Relaxed point defects in Ga10Si2O19 (Cmc21)

Each is one defect in a periodic cell, named by the atoms that it adds and removes. Nearby atoms may have rearranged, and its site needn't be the most stable one. Unless it was free, the lattice is the bulk crystal's, which may come from another functional.

O in place of one Ga atom (Ga39O77Si8, charge -3), loosely relaxed in r2SCAN:
124
Lattice="6.1178 0 7.7963 -6.1178 0 7.7963 3.0589 -15.3465 0" pbc="T T T"
O 3.033 -12.852 0.815
O -0.049 -0.737 0.992
Ga 1.602 -9.441 1.411
O -0.124 -3.092 2.118
O 3.04 -10.485 2.229
Ga 3.034 -12.25 2.613
O 1.655 -8.217 2.985
O 1.539 -0.891 3.032
Si 3.051 -7.26 3.05
O -1.612 -0.964 3.135
O 1.519 -12.716 3.473
O 4.56 -12.668 3.47
Si 0.038 -3.832 3.539
O 1.229 -4.832 3.838
O -1.367 -4.712 3.837
Ga 0.041 -8.648 3.931
Ga -0.009 -0.828 3.919
Ga 3.021 -1.039 4.09
Ga -3.058 -1.124 4.248
O 6.134 -14.632 4.642
O 3.057 -6.698 4.58
O 0.056 -2.584 4.668
O -0.01 -14.728 4.808
O 3.05 -14.589 4.795
O -3.048 -2.84 4.913
O 0.012 -7.1 5.018
O 2.929 -2.481 5.113
Ga 1.47 -13.579 5.231
Ga 4.638 -13.569 5.196
Ga 1.495 -5.777 5.401
Ga 4.609 -5.764 5.39
Ga -1.5 -5.843 5.452
O -0.004 -12.349 5.689
O 6.097 -12.331 5.693
O 0.038 -9.364 5.781
O 6.076 -9.344 5.774
O 3.063 -12.282 5.972
O -0.04 -4.872 6.283
O -3.055 -5.128 6.528
Ga 0.068 -3.064 6.475
O 3.058 -5.065 6.579
Si 0.022 -7.926 6.74
Si 6.09 -7.912 6.739
Ga 3.075 -3.144 6.736
Ga -2.953 -3.181 6.809
O 4.633 -14.425 6.913
O 7.592 -14.405 6.92
Ga 0.009 -11.008 6.876
Ga 6.096 -10.98 6.86
O -1.428 -7.13 6.935
O -1.517 -14.39 6.961
O 1.5 -14.352 6.978
O 1.458 -7.097 6.957
O 4.653 -7.094 6.957
O -1.364 -2.151 7.057
O -4.589 -2.402 7.251
Si -3.07 -11.668 7.424
Si 3.062 -11.627 7.435
O 1.49 -2.705 7.53
O 4.664 -2.68 7.479
O 7.799 -10.772 7.643
O -1.698 -10.782 7.651
O 1.717 -10.695 7.668
O 4.395 -10.676 7.661
Ga -3.091 -14.617 7.792
Ga 3.077 -14.587 7.791
Ga -3.057 -6.759 7.886
Ga 3.055 -6.603 7.889
Ga -0.011 -14.363 8.013
Ga 6.109 -14.375 8.001
O 0.003 -8.768 8.253
O 6.109 -8.759 8.252
O -3.062 -8.569 8.412
O 3.083 -12.811 8.613
O 0.013 -12.663 8.728
O 6.08 -12.68 8.723
O -3.045 -0.681 8.707
O 3.063 -0.698 8.687
O 3.054 -8.268 8.842
O -2.504 -3.404 8.764
O 0.061 -0.65 8.881
Ga -1.486 -1.792 9.03
Ga -4.595 -1.802 9.13
Ga -1.616 -9.446 9.213
Ga 4.545 -1.859 9.232
Ga 1.583 -1.841 9.242
Ga 1.555 -9.442 9.264
Ga 4.554 -9.434 9.261
O -3.058 -6.226 9.63
O -3.646 -3.32 9.681
O 3.061 -3.044 9.679
O 3.052 -5.984 9.75
O 0.078 -3.07 9.92
O 3.063 -10.448 10.02
Ga 3.066 -12.222 10.415
Ga 6.111 -12.137 10.449
O -0.021 -10.205 10.367
O 6.12 -10.217 10.368
Ga -0.015 -12.125 10.455
Si 3.054 -7.361 10.72
O -1.672 -8.221 10.783
O 1.592 -8.207 10.816
O 4.521 -8.2 10.816
O -1.606 -1.14 10.833
Ga 3.051 -4.237 11.013
O 1.598 -0.998 10.955
O 4.577 -12.688 11.28
O 1.54 -12.619 11.28
Si -0.054 -3.789 11.364
O -1.283 -4.75 11.647
O 1.342 -4.692 11.633
Ga -0.05 -8.633 11.721
Ga -0.04 -0.844 11.67
O 3.052 -6.66 12.255
O 3.033 -14.601 12.534
O -0.026 -2.565 12.534
O -0.025 -7.081 12.799
Ga 4.619 -13.59 13.017
Ga 1.478 -13.543 13.003
Ga 1.5 -5.838 13.245
O 3.047 -12.322 13.75
O 0.032 -4.893 14.071
Ga 0.038 -3.099 14.339
O 1.428 -7.126 14.725

O in place of one Ga atom (Ga39O77Si8, charge -5), loosely relaxed in r2SCAN:
124
Lattice="6.1178 0 7.7963 -6.1178 0 7.7963 3.0589 -15.3465 0" pbc="T T T"
O 3.105 -12.657 0.82
O 0.039 -0.689 0.891
Ga 1.567 -9.373 1.339
O -0.041 -2.994 2.001
O 1.931 -10.83 2.334
Ga 0.27 -11.907 2.684
Ga 3.16 -12.123 2.812
Si 3.031 -7.449 2.765
O 1.552 -8.169 3.01
Ga 3.059 -4.402 2.991
O -1.556 -0.914 3.018
O 1.585 -1.046 3.067
O 4.57 -13.381 3.263
O 1.614 -12.984 3.498
Si -0.029 -3.63 3.483
O 4.419 -10.977 3.574
O -1.372 -4.527 3.732
O 1.3 -4.537 3.693
Ga -0.06 -8.58 3.937
Ga 0.015 -0.681 3.855
Ga 3.098 -1.107 4.09
O 2.97 -6.355 4.278
O -0.032 -6.807 4.623
O -0.03 -2.459 4.676
O 3.14 -2.822 4.775
O -3.091 -2.668 4.817
O 6.2 -14.861 4.918
O -0.001 -14.716 4.88
O 3.048 -14.772 5.1
Ga 4.696 -6.067 5.126
Ga 4.669 -13.664 5.182
Ga 1.488 -13.522 5.303
Ga 1.428 -5.844 5.328
Ga -1.451 -5.847 5.362
O 6.111 -12.383 5.616
O 0.008 -9.205 5.744
O 0.04 -12.272 5.787
O 5.936 -9.459 5.785
O 3.095 -12.354 5.996
O -0.015 -4.795 6.145
O -3.018 -5.121 6.495
O 2.969 -5.115 6.533
Ga 3.079 -3.256 6.548
Ga -3.052 -3.224 6.543
Ga 0.008 -3.018 6.476
Si 6.129 -7.989 6.602
O 1.382 -7.101 6.844
O 4.654 -7.128 6.778
Ga 6.106 -11.115 6.932
O -1.367 -7.141 6.914
O -1.466 -14.287 6.996
O 4.684 -14.313 7.004
O 7.663 -14.308 7.003
Si 0.032 -8.086 6.953
O 1.461 -14.289 7.068
Ga -0.022 -11.1 7.23
O -1.525 -2.587 7.336
O 4.625 -2.624 7.317
O 1.552 -2.542 7.286
Si 3.072 -11.628 7.446
Si -3.042 -11.547 7.354
O -4.604 -2.661 7.352
O -1.765 -10.611 7.47
O 7.85 -10.592 7.45
O 1.765 -10.701 7.633
O 4.41 -10.698 7.652
Ga 3.058 -6.676 7.738
Ga 3.085 -14.508 7.781
Ga -2.99 -6.779 7.833
Ga -3.014 -14.405 7.889
Ga 6.17 -14.205 8.041
Ga -0.024 -14.191 8.109
O 6.123 -8.702 8.216
O 0.128 -8.873 8.337
O 3.095 -0.591 8.632
O 3.097 -12.795 8.659
O 6.158 -12.487 8.692
O 3.107 -8.279 8.662
O 0.01 -0.743 8.653
O -3.063 -0.602 8.67
O -0.037 -12.468 8.791
O -3.05 -8.263 8.976
Ga -4.528 -1.77 9.096
Ga -1.577 -1.765 9.091
Ga 1.605 -1.74 9.071
Ga 4.574 -1.735 9.074
Ga 4.532 -9.417 9.255
Ga 1.576 -9.346 9.447
O 3.072 -2.958 9.532
O -3.043 -5.978 9.619
O 3.153 -5.892 9.572
O -3.037 -3.014 9.59
O 0.051 -3.041 9.808
O 3.096 -10.415 10.019
Ga 3.099 -12.167 10.492
Ga -0.141 -12.07 10.647
O 5.752 -10.11 10.564
Si 3.089 -7.239 10.61
O 0.576 -10.311 10.704
O 4.52 -8.004 10.701
O 1.656 -7.913 10.686
Ga 3.075 -4.315 10.71
O -1.53 -0.983 10.825
O 1.597 -0.935 10.805
O 1.545 -12.862 11.201
O 4.703 -12.682 11.225
O -1.71 -8.043 11.158
Si 0.045 -3.728 11.263
O -1.261 -4.705 11.444
O 1.386 -4.647 11.489
Ga -0.718 -9.451 11.703
Ga 0.038 -0.761 11.673
Ga 3.079 -0.977 11.892
O 3.119 -6.458 12.144
O 0.024 -2.546 12.454
O 3.129 -14.631 12.652
O 0.109 -7.175 12.783
Ga 1.535 -13.572 13.008
Ga 4.682 -13.453 13.018
Ga 1.528 -5.961 13.121
O 3.031 -12.321 13.706
O 0.02 -4.912 13.826
Ga 0.011 -3.157 14.258
O 1.542 -7.214 14.666

O in place of one Ga atom (Ga39O77Si8, charge -2, atomic moments summing to 0.9 μB), loosely relaxed in r2SCAN:
124
Lattice="6.1178 0 7.7963 -6.1178 0 7.7963 3.0589 -15.3465 0" pbc="T T T"
O 3.048 -12.857 0.833
O -0.03 -0.758 0.911
Ga 1.607 -9.457 1.413
O -0.093 -3.042 2.14
O 3.041 -10.485 2.235
Ga 3.041 -12.246 2.629
O 1.658 -8.212 2.961
Si 3.058 -7.266 3.026
O 1.565 -0.969 3.046
O -1.565 -0.881 3.06
O 1.527 -12.708 3.489
O 4.557 -12.628 3.511
Si 0.008 -3.779 3.579
O -1.386 -4.682 3.816
Ga 0.041 -8.638 3.906
O 1.24 -4.735 3.856
Ga 0.007 -0.809 3.928
Ga 3.049 -0.967 4.133
O 3.057 -6.68 4.548
O 6.127 -14.574 4.648
O -0.04 -2.539 4.739
O -0.004 -14.682 4.781
O 3.069 -14.581 4.807
O -3.064 -2.725 4.779
O 0.014 -7.083 4.972
O 2.963 -2.463 5.071
Ga 1.482 -13.567 5.247
Ga 4.635 -13.52 5.229
Ga -1.504 -5.861 5.402
Ga 1.496 -5.773 5.369
Ga 4.614 -5.773 5.376
O 0.011 -12.34 5.716
O 6.103 -12.31 5.727
O 0.031 -9.343 5.76
O 6.079 -9.346 5.765
O 3.038 -12.291 5.996
O -0.048 -4.903 6.244
O -3.062 -5.107 6.476
Ga -3.052 -3.199 6.54
Ga 0.007 -3.12 6.532
O 3.055 -5.073 6.554
Si 0.017 -7.92 6.734
Si 6.093 -7.924 6.73
Ga 3.048 -3.154 6.691
Ga 0.01 -10.96 6.847
O 4.639 -14.399 6.927
O 7.59 -14.386 6.931
Ga 6.102 -10.962 6.895
O -1.441 -7.131 6.896
O 1.454 -7.096 6.93
O 4.657 -7.1 6.94
O -1.481 -14.427 6.966
O 1.487 -14.432 6.966
O -4.586 -2.556 7.314
O -1.52 -2.52 7.293
Si -3.051 -11.663 7.453
Si 3.048 -11.623 7.455
O 1.469 -2.727 7.502
O 4.63 -2.707 7.473
O -1.665 -10.799 7.683
O 7.815 -10.774 7.654
O 1.698 -10.696 7.68
O 4.379 -10.668 7.658
Ga -3.075 -14.593 7.767
Ga 3.076 -14.57 7.78
Ga -3.057 -6.808 7.869
Ga 3.052 -6.614 7.854
Ga 0.003 -14.426 8.043
Ga 6.113 -14.34 8.014
O 0 -8.756 8.24
O 6.114 -8.776 8.237
O -3.053 -8.596 8.402
O 3.068 -12.814 8.628
O 3.056 -0.692 8.642
O 6.076 -12.65 8.74
O -3.059 -0.787 8.702
O 0.029 -0.723 8.746
O 0.039 -12.762 8.799
O 3.047 -8.252 8.848
Ga -4.63 -1.81 9.134
Ga -1.483 -1.796 9.129
Ga -1.606 -9.464 9.22
Ga 1.573 -1.823 9.197
Ga 4.541 -1.824 9.189
Ga 1.544 -9.448 9.261
Ga 4.556 -9.439 9.256
O -2.378 -3.511 9.516
O -3.054 -6.236 9.598
O -3.714 -3.508 9.564
O 3.045 -5.98 9.718
O 3.061 -3.001 9.665
O 3.063 -10.442 10.007
O 0.095 -3.035 9.951
Ga 3.071 -12.211 10.43
O -0.021 -10.217 10.359
O 6.122 -10.207 10.374
Ga -0.005 -12.145 10.488
Ga 6.119 -12.125 10.475
Si 3.049 -7.378 10.683
O -1.668 -8.223 10.769
O 1.586 -8.211 10.803
O 4.522 -8.195 10.793
Ga 3.048 -4.305 10.884
O -1.576 -1.015 10.867
O 1.567 -0.888 10.864
O 4.58 -12.665 11.3
O 1.559 -12.579 11.325
Si -0.022 -3.768 11.39
O 1.369 -4.678 11.625
Ga -0.051 -8.652 11.713
O -1.263 -4.71 11.674
Ga -0.008 -0.807 11.724
Ga 3.062 -1.019 11.899
O 3.051 -6.658 12.216
O 3.048 -14.577 12.592
O 0.027 -2.532 12.557
O -0.024 -7.083 12.771
Ga 4.633 -13.557 13.044
Ga 1.488 -13.507 13.028
Ga 1.493 -5.862 13.206
O 3.079 -12.316 13.779
O 0.037 -4.909 14.053
Ga -0.001 -3.129 14.347
O 1.434 -7.136 14.7

O in place of one Ga atom (Ga39O77Si8, charge -4, atomic moments summing to 0.9 μB), loosely relaxed in r2SCAN:
124
Lattice="6.1178 0 7.7963 -6.1178 0 7.7963 3.0589 -15.3465 0" pbc="T T T"
O 3.125 -12.656 0.829
O 0.031 -0.703 0.866
Ga 1.585 -9.381 1.387
O -0.058 -2.998 2.009
O 2.004 -10.776 2.486
Ga 3.203 -12.116 2.736
Ga 0.291 -11.933 2.726
Si 3.014 -7.411 2.763
O 1.542 -8.153 3.016
Ga 3.037 -4.385 3.009
O -1.564 -0.911 3.011
O 1.57 -1.002 3.051
O 4.584 -10.69 3.272
O 4.59 -13.227 3.351
O 1.664 -13.018 3.46
Si -0.055 -3.643 3.487
O -1.394 -4.557 3.73
O 1.275 -4.545 3.704
Ga -0.065 -8.587 3.935
Ga -0.001 -0.695 3.866
Ga 3.082 -1.1 4.079
O 2.937 -6.352 4.28
O -0.056 -6.839 4.65
O -0.051 -2.47 4.679
O 3.117 -2.817 4.768
O -3.107 -2.679 4.799
O 6.193 -14.847 4.91
O 0.007 -14.726 4.878
O 3.078 -14.77 5.101
Ga 4.678 -6.097 5.106
Ga 4.681 -13.654 5.234
Ga 1.504 -13.536 5.273
Ga 1.405 -5.843 5.333
Ga -1.479 -5.859 5.356
O 6.125 -12.359 5.616
O 0.063 -12.26 5.725
O 5.998 -9.462 5.822
O 0.012 -9.227 5.763
O 3.115 -12.32 5.972
O -0.039 -4.81 6.142
O -3.042 -5.131 6.47
O 2.965 -5.128 6.53
Ga 3.066 -3.264 6.541
Ga -3.07 -3.229 6.526
Ga -0.008 -3.032 6.483
Si 6.131 -8.002 6.669
O 4.655 -7.149 6.774
O -1.396 -7.149 6.918
O 1.369 -7.103 6.858
O -1.458 -14.251 6.998
O 1.473 -14.264 7.048
O 4.693 -14.28 7.042
O 7.652 -14.294 7.023
Ga 6.127 -11.122 6.955
Si 0.01 -8.067 6.953
Ga -0.012 -11.011 7.085
O 4.614 -2.654 7.32
O -1.547 -2.613 7.339
O 1.539 -2.566 7.29
Si 3.084 -11.634 7.439
Si -3.028 -11.549 7.355
O -1.753 -10.615 7.442
O -4.619 -2.699 7.355
O 7.861 -10.601 7.532
O 1.77 -10.698 7.636
O 4.423 -10.705 7.669
Ga 3.05 -6.675 7.74
Ga 3.081 -14.524 7.78
Ga -3.015 -6.765 7.848
Ga -3.01 -14.421 7.872
Ga -0.006 -14.19 8.1
Ga 6.176 -14.212 8.092
O 0.109 -8.877 8.328
O 6.123 -8.699 8.258
O -0.002 -0.761 8.633
O -3.069 -0.608 8.644
O 3.084 -0.612 8.627
O 3.099 -12.795 8.651
O 6.191 -12.484 8.73
O 3.105 -8.298 8.653
O -0.01 -12.483 8.802
O -3.057 -8.249 8.987
Ga -4.538 -1.775 9.09
Ga -1.589 -1.772 9.092
Ga 1.589 -1.756 9.074
Ga 4.565 -1.752 9.071
Ga 1.6 -9.386 9.331
Ga 4.537 -9.431 9.264
O 3.057 -2.971 9.537
O -3.081 -5.951 9.617
O 3.101 -5.938 9.59
O -3.055 -3 9.609
O 0.034 -3.046 9.816
O 3.077 -10.429 10.038
Ga 3.127 -12.195 10.479
O 5.79 -10.124 10.54
Ga -0.063 -12.106 10.628
Si 3.048 -7.286 10.626
O 0.598 -10.312 10.736
O 4.48 -8.057 10.725
O 1.619 -8.011 10.679
Ga 3.054 -4.328 10.711
O -1.54 -0.969 10.821
O 1.574 -0.93 10.802
O -1.684 -7.932 11.132
O 1.583 -12.87 11.213
O 4.716 -12.693 11.232
Si 0.027 -3.743 11.265
O -1.28 -4.72 11.443
O 1.365 -4.673 11.49
Ga -0.451 -9.116 11.725
Ga 0.021 -0.775 11.692
Ga 3.064 -0.986 11.876
O 3.077 -6.515 12.15
O 0.007 -2.566 12.461
O 3.129 -14.642 12.673
O 0.106 -7.245 12.756
Ga 1.54 -13.578 13.026
Ga 4.689 -13.472 13.016
Ga 1.512 -5.967 13.124
O 3.015 -12.317 13.713
O -0.007 -4.954 13.809
Ga -0.003 -3.195 14.262
O 1.511 -7.198 14.683

O in place of one Si atom (Ga40O77Si7, charge -2), loosely relaxed in r2SCAN:
124
Lattice="6.1178 0 7.7963 -6.1178 0 7.7963 3.0589 -15.3465 0" pbc="T T T"
O 3.048 -12.809 0.89
O 0.009 -0.752 0.952
Ga 1.537 -9.456 1.511
O -0.006 -3.057 2.083
O 3.04 -10.432 2.271
O 0.02 -10.209 2.592
Ga 3.082 -12.197 2.693
Si 3.022 -7.374 2.887
O 1.567 -8.189 3.038
Ga 3.052 -4.314 3.066
O -1.588 -0.969 3.06
O 1.6 -0.967 3.06
O 4.602 -12.67 3.52
O 1.56 -12.639 3.558
Si -0.019 -3.708 3.551
O -1.358 -4.659 3.761
O 1.318 -4.654 3.78
Ga 0.005 -0.739 3.869
Ga -0.042 -8.685 3.994
Ga 3.162 -1.009 4.053
O 3.023 -6.582 4.397
O 6.171 -14.66 4.71
O -3.094 -2.742 4.74
O 3.083 -2.738 4.745
O -0.012 -2.509 4.721
O -0.029 -14.696 4.758
O 3.052 -14.539 4.8
O -0.032 -7.033 4.917
Ga 1.448 -13.575 5.257
Ga 4.675 -13.524 5.27
Ga -1.525 -5.873 5.352
Ga 1.455 -5.877 5.376
Ga 4.615 -5.869 5.368
O 0.022 -12.354 5.777
O 6.181 -12.383 5.804
O -0.101 -9.306 5.824
O 6.186 -9.345 5.767
O 3.37 -12.118 5.971
O -0.031 -4.878 6.12
O -3.116 -5.116 6.458
O 3.053 -5.13 6.482
Ga -3.124 -3.198 6.5
Ga 3.102 -3.211 6.506
Ga -0.01 -3.106 6.527
Si 6.101 -7.959 6.748
Si -0.059 -7.945 6.832
Ga 6.187 -10.989 6.896
O 4.633 -7.16 6.89
O -1.518 -7.093 6.885
O 1.414 -7.118 6.915
O -1.48 -14.383 6.967
O 4.629 -14.436 6.954
O 7.643 -14.405 6.956
O 1.58 -14.216 7.028
Ga 0.046 -11.066 7.019
O 3.709 -11.932 7.333
O -1.576 -2.758 7.333
O 1.558 -2.744 7.329
O -4.632 -2.656 7.359
O 4.609 -2.647 7.357
Si -3.036 -11.604 7.524
O 4.456 -10.623 7.492
O -1.704 -10.667 7.743
O 7.861 -10.652 7.711
Ga -3.038 -14.562 7.828
O 1.528 -10.538 7.779
Ga 3.034 -6.676 7.841
Ga 3.106 -14.605 7.889
Ga -3.093 -6.639 7.857
Ga 0.033 -14.341 8.016
Ga 6.131 -14.32 7.996
O 6.077 -8.767 8.26
O -0.114 -8.526 8.4
O -0.002 -0.981 8.484
O -3.034 -0.72 8.568
O 3.064 -0.687 8.62
O -0.037 -12.692 8.797
O 6.113 -12.644 8.775
O 3.063 -8.257 8.882
O -3.102 -8.247 8.873
Ga -1.57 -1.917 9.083
Ga 1.583 -1.889 9.073
Ga -4.536 -1.811 9.12
Ga 4.544 -1.808 9.121
Ga 1.54 -9.505 9.233
Ga 4.519 -9.524 9.243
Ga -1.577 -9.429 9.298
O 3.092 -13.912 9.605
O -3.08 -3.043 9.598
O 3.07 -3.043 9.588
O -3.099 -5.976 9.704
O 3.048 -5.998 9.691
O -0.014 -3.169 9.811
O 3.109 -10.542 9.96
O -0.076 -10.196 10.422
Ga 3.085 -12.274 10.456
Ga 0.022 -12.109 10.502
Ga 6.134 -12.12 10.512
Si 3.051 -7.421 10.646
O -1.504 -0.97 10.743
O 1.614 -8.271 10.816
O 4.496 -8.252 10.816
Ga 3.028 -4.34 10.824
O 1.5 -0.986 10.753
Ga 3.064 -15.32 10.901
O -1.652 -8.19 10.858
Si -0.015 -3.693 11.337
O 4.622 -12.474 11.428
O 1.543 -12.437 11.421
O 1.315 -4.699 11.55
O -1.345 -4.702 11.553
Ga -0.008 -8.694 11.729
Ga 2.966 -1.024 11.837
O 3.035 -6.621 12.166
O 3.079 -14.463 12.502
O -0.016 -2.565 12.484
O -0.013 -7.083 12.744
Ga 1.527 -13.504 13.054
Ga 4.628 -13.481 13.074
Ga 1.462 -5.865 13.158
O 3.085 -12.271 13.867
O -0.025 -4.913 13.974
Ga -0.013 -3.084 14.224
O 1.426 -7.131 14.725

O in place of one Si atom (Ga40O77Si7, charge -4), loosely relaxed in r2SCAN:
124
Lattice="6.1178 0 7.7963 -6.1178 0 7.7963 3.0589 -15.3465 0" pbc="T T T"
O 3.049 -12.755 0.973
O 0.004 -0.743 0.975
Ga 1.593 -9.477 1.625
O 0 -3.046 2.118
O 3.068 -10.48 2.345
O 0.058 -10.256 2.686
Si 3.066 -7.414 2.916
Ga 3.064 -4.385 3.014
O 1.369 -13.083 3.135
Ga 2.978 -12.161 3.051
O -1.611 -0.984 3.088
O 1.617 -0.963 3.069
O 1.675 -8.277 3.208
O 4.622 -12.873 3.39
Si -0.002 -3.7 3.583
O -1.352 -4.629 3.799
O 1.342 -4.635 3.8
Ga 0.003 -0.748 3.862
Ga 0.016 -8.68 4.073
Ga 3.176 -1.016 4.086
O 3.07 -6.536 4.392
O -0.088 -14.718 4.845
O 6.203 -14.695 4.796
O 3.035 -14.584 4.811
O -3.084 -2.694 4.81
O 3.074 -2.695 4.829
O 0.006 -2.501 4.75
O -0.008 -6.986 4.877
O 2.519 -11.912 4.986
Ga 1.401 -13.527 5.137
Ga 4.681 -13.552 5.22
Ga 4.706 -5.933 5.336
Ga -1.513 -5.89 5.375
Ga 1.483 -5.891 5.392
O -0.077 -12.316 5.734
O 6.337 -9.239 5.729
O 6.199 -12.354 5.778
O 3.638 -12.106 5.915
O -0.075 -9.288 5.888
O -0.005 -4.88 6.138
O -3.118 -5.161 6.456
O 3.096 -5.17 6.51
Ga -3.129 -3.253 6.531
Ga 3.119 -3.249 6.551
Ga -0.003 -3.111 6.551
O 4.604 -14.431 6.941
Si -0.04 -7.969 6.925
O 4.711 -7.237 6.861
O -1.499 -7.118 6.912
O 1.434 -7.138 6.938
O -1.549 -14.379 7.005
O 7.649 -14.337 7.035
O 1.549 -14.155 6.953
Ga 0.064 -11.144 7.089
Si 6.04 -8.28 7.065
Ga 6.02 -11.249 7.151
O -1.576 -2.834 7.379
O 1.566 -2.801 7.38
O -4.631 -2.699 7.406
O 4.622 -2.682 7.411
Si -3.066 -11.583 7.605
O 4.959 -9.847 7.584
Ga 3.052 -14.594 7.813
O 7.794 -10.671 7.814
O -1.706 -10.649 7.779
O 1.584 -10.571 7.785
Ga -3.181 -6.751 7.822
Ga 3.11 -6.702 7.817
Ga 0.021 -14.339 7.948
Ga -3.057 -14.466 7.987
Ga 6.088 -14.339 7.963
O -0.015 -0.984 8.415
O -0.074 -8.535 8.473
O -3.027 -0.715 8.537
O 5.822 -12.55 8.622
O 3.054 -0.685 8.618
O 0.009 -12.668 8.72
O 6.357 -8.318 8.707
O -3.049 -8.275 8.942
O 3.112 -8.215 8.946
Ga -1.564 -1.909 9.089
Ga 1.561 -1.884 9.092
Ga -4.526 -1.796 9.129
Ga 4.541 -1.8 9.148
Ga 1.61 -9.542 9.259
Ga -1.536 -9.48 9.375
Ga 4.632 -9.45 9.366
O 3.044 -13.919 9.546
O -3.074 -3.024 9.638
O 3.064 -3.014 9.631
O -3.113 -6.019 9.705
O 3.094 -5.983 9.69
O 0.002 -3.104 9.84
O 3.193 -10.566 9.903
Ga 3.041 -12.279 10.412
Ga 6.04 -12.145 10.432
O -0.038 -10.228 10.435
Ga -0.016 -12.126 10.458
Si 3.079 -7.429 10.641
O -1.512 -0.937 10.738
O 1.492 -0.925 10.746
O 1.687 -8.34 10.833
Ga 3.042 -4.364 10.813
Ga 3.044 -15.271 10.905
O -1.64 -8.255 10.913
O 4.512 -8.281 10.917
O 4.565 -12.561 11.379
O 1.515 -12.486 11.379
Si 0.002 -3.647 11.365
O -1.351 -4.604 11.559
O 1.349 -4.609 11.569
Ga 0.054 -8.615 11.794
Ga 2.936 -1.013 11.873
O 3.058 -6.595 12.142
O 0.008 -6.83 12.298
O 3.044 -14.46 12.522
O -0.002 -2.515 12.519
Ga 1.53 -13.461 13.093
Ga 4.576 -13.467 13.111
Ga 1.434 -5.957 13.143
O 3.058 -12.226 13.918
O -0.012 -4.919 13.995
Ga -0.007 -3.103 14.246
O 1.394 -7.228 14.629

O in place of one Si atom (Ga40O77Si7, charge -1, atomic moments summing to 0.9 μB), loosely relaxed in r2SCAN:
124
Lattice="6.1178 0 7.7963 -6.1178 0 7.7963 3.0589 -15.3465 0" pbc="T T T"
O 3.057 -12.815 0.901
O 0.003 -0.776 0.917
Ga 1.548 -9.453 1.521
O -0.015 -3.054 2.082
O 3.046 -10.448 2.283
O 0.027 -10.205 2.617
Ga 3.075 -12.216 2.694
Si 3.028 -7.373 2.895
O 1.572 -8.194 3.044
O -1.601 -0.93 3.04
O 1.596 -0.934 3.04
Ga 3.051 -4.305 3.077
Si -0.018 -3.726 3.54
O 1.557 -12.672 3.565
O 4.589 -12.694 3.553
O -1.357 -4.673 3.76
O 1.316 -4.672 3.773
Ga -0.003 -0.762 3.858
Ga -0.029 -8.683 4.009
Ga 3.166 -1.067 4.018
O 3.026 -6.6 4.41
O -3.095 -2.769 4.716
O 3.078 -2.781 4.721
O -0.013 -2.517 4.707
O -0.074 -14.756 4.79
O 6.202 -14.756 4.778
O 3.059 -14.555 4.821
O -0.024 -7.049 4.943
Ga 1.381 -13.667 5.213
Ga 4.739 -13.661 5.213
Ga -1.521 -5.883 5.356
Ga 1.465 -5.894 5.386
Ga 4.616 -5.881 5.37
O 0.033 -12.352 5.759
O 6.137 -12.377 5.759
O -0.107 -9.314 5.838
O 6.213 -9.349 5.771
O 3.414 -11.845 5.978
O -0.023 -4.887 6.115
O -3.112 -5.125 6.451
O 3.061 -5.144 6.482
Ga -3.12 -3.217 6.486
Ga 3.105 -3.231 6.495
Ga -0.007 -3.119 6.514
Ga 6.232 -10.969 6.842
Si -0.055 -7.939 6.843
Si 6.113 -7.95 6.753
O 4.634 -7.175 6.901
O -1.509 -7.091 6.904
O 1.426 -7.132 6.935
O -1.485 -14.329 6.996
O 7.625 -14.333 6.997
O 1.58 -14.155 7.018
O 4.582 -14.231 7.003
Ga 0.034 -11.031 6.975
O 3.53 -11.658 7.237
O -1.576 -2.769 7.319
O 1.562 -2.756 7.313
O -4.624 -2.664 7.346
O 4.607 -2.664 7.347
Si -3.026 -11.614 7.531
O 4.489 -10.536 7.505
O 7.862 -10.672 7.726
O 1.547 -10.491 7.727
Ga -3.047 -14.573 7.83
O -1.691 -10.683 7.752
Ga 3.075 -14.613 7.901
Ga 3.046 -6.676 7.854
Ga -3.089 -6.643 7.87
Ga 0.036 -14.316 8.031
Ga 6.11 -14.3 8.036
O 6.091 -8.778 8.267
O -0.106 -8.552 8.402
O -0.001 -0.997 8.439
O -3.029 -0.715 8.536
O 3.048 -0.699 8.555
O -0.005 -12.669 8.817
O 6.08 -12.622 8.798
O -3.094 -8.26 8.879
O 3.075 -8.26 8.907
Ga -1.564 -1.926 9.064
Ga 1.574 -1.902 9.058
Ga -4.529 -1.809 9.099
Ga 4.535 -1.816 9.104
Ga 1.557 -9.506 9.241
Ga 4.547 -9.494 9.294
Ga -1.574 -9.429 9.305
O 3.067 -13.918 9.609
O -3.081 -3.028 9.61
O 3.064 -3.03 9.6
O -3.093 -5.981 9.711
O 3.056 -5.997 9.693
O -0.015 -3.161 9.813
O 3.118 -10.572 9.915
O -0.059 -10.203 10.429
Ga 3.076 -12.284 10.479
Ga 0.011 -12.101 10.527
Ga 6.13 -12.105 10.534
Si 3.055 -7.417 10.65
O -1.507 -0.957 10.719
O 1.505 -0.953 10.717
O 1.622 -8.279 10.819
O 4.501 -8.257 10.841
Ga 3.027 -4.334 10.834
Ga 3.058 -15.325 10.92
O -1.644 -8.196 10.86
Si -0.016 -3.71 11.331
O 1.533 -12.476 11.436
O 4.616 -12.503 11.437
O -1.341 -4.723 11.545
O 1.311 -4.72 11.538
Ga 0.001 -8.69 11.727
Ga 2.948 -1.062 11.815
O 3.041 -6.628 12.171
O 3.073 -14.489 12.53
O -0.012 -2.577 12.473
O -0.008 -7.1 12.765
Ga 1.531 -13.512 13.074
Ga 4.613 -13.479 13.088
Ga 1.469 -5.873 13.158
O 3.078 -12.249 13.858
O -0.022 -4.926 13.973
Ga -0.008 -3.101 14.223
O 1.438 -7.133 14.735
